Relaxed surfaces of Sr2Nb2O7 (Fd-3m)

Miller indices refer to the conventional cell with roughly a = 10.6 Å. A slab's termination, or an adsorbate's site, needn't be the most stable one. Unless it was free, the lattice is the bulk crystal's, which may come from another functional.

A (211) slab (20 Nb, 70 O and 20 Sr atoms), relaxed in PBEsol with the first 38 atoms held:
110
Lattice="7.5024 0 0 0 18.3771 0 0 0 26.2288" pbc="T T F"
O 1.876 0.382 11.491
O 1.876 14.165 11.491
O 4.221 1.914 11.761
O 7.033 1.914 11.761
O 4.221 6.508 11.761
O 7.033 6.508 11.761
Nb 0 0 12.032
Nb 3.751 0 12.032
Sr 0 9.189 12.032
Sr 3.751 9.189 12.032
O 0.469 11.869 12.303
O 3.282 11.869 12.303
O 0.469 16.463 12.303
O 3.282 16.463 12.303
O 5.627 4.212 12.572
O 5.627 17.995 12.572
O 1.876 3.829 13.114
Sr 1.876 6.126 13.114
Nb 5.627 6.126 13.114
O 1.876 8.423 13.114
Nb 1.876 15.314 13.114
Sr 5.627 15.314 13.114
O 5.627 8.04 13.656
O 5.627 12.634 13.656
O 0.469 0.382 13.926
O 3.282 0.382 13.926
O 0.469 14.165 13.926
O 3.282 14.165 13.926
Sr 0 3.063 14.197
Sr 3.751 3.063 14.197
Nb 0 12.251 14.197
Nb 3.751 12.251 14.197
O 4.221 5.743 14.468
O 7.033 5.743 14.468
O 4.221 10.337 14.468
O 7.033 10.337 14.468
O 1.876 11.869 14.738
O 1.876 16.463 14.738
O 2.297 12.883 6.677
O 6.288 17.954 7.626
O 3.618 0.783 7.921
Sr 5.578 4.26 7.93
O 0.796 10.383 7.93
O 0.153 5.463 8.041
O 3.577 5.556 8.03
O 3.304 10.301 8.072
Nb 2.137 11.922 8.091
Sr 1.3 18.233 8.274
Sr 5.555 8.96 8.709
O 1.795 16.175 8.736
Nb 5.169 0.386 8.777
Nb 1.885 9.229 9.011
O 5.831 2.128 9.185
O 5.633 6.495 9.394
O 0.445 8.032 9.395
O 3.317 8.017 9.475
O 0.726 12.577 9.465
O 3.271 12.591 9.591
Nb 0.035 6.071 9.742
Nb 3.697 6.055 9.766
Sr 3.586 15.36 9.876
Sr 7.499 15.484 9.929
O 4.243 4.145 10.169
O 4.282 17.786 10.237
O 7.067 18.02 10.236
O 7.056 4.191 10.256
O 1.875 5.683 10.419
O 1.873 10.249 10.561
O 5.635 9.92 10.715
O 5.579 14.559 10.856
Sr 1.899 3.107 10.97
Nb 5.672 3.105 11.019
Nb 1.835 12.325 11.026
Sr 5.534 12.252 10.967
Nb 5.672 9.146 15.209
Nb 1.835 18.304 15.203
Sr 5.534 -0.001 15.262
Sr 1.899 9.144 15.259
O 5.579 16.07 15.373
O 5.635 2.331 15.514
O 1.873 2.002 15.668
O 1.875 6.568 15.81
O 7.056 8.06 15.973
O 7.067 12.608 15.992
O 4.282 12.843 15.992
O 4.243 8.106 16.059
Sr 7.499 15.145 16.3
Sr 3.586 15.269 16.352
Nb 0.035 6.18 16.487
Nb 3.697 6.196 16.463
O 3.271 18.037 16.638
O 0.445 4.219 16.833
O 3.317 4.234 16.753
O 5.633 5.757 16.835
O 0.726 18.051 16.764
O 5.831 10.124 17.044
Nb 1.885 3.022 17.218
Sr 5.555 3.291 17.52
Nb 5.169 11.866 17.452
O 1.795 14.453 17.493
Sr 1.3 12.395 17.955
Nb 2.137 0.329 18.138
O 3.304 1.95 18.157
O 3.577 6.696 18.198
O 0.153 6.789 18.187
O 0.796 1.869 18.299
Sr 5.578 7.991 18.298
O 3.618 11.469 18.308
O 6.288 12.674 18.603
O 2.297 17.746 19.552
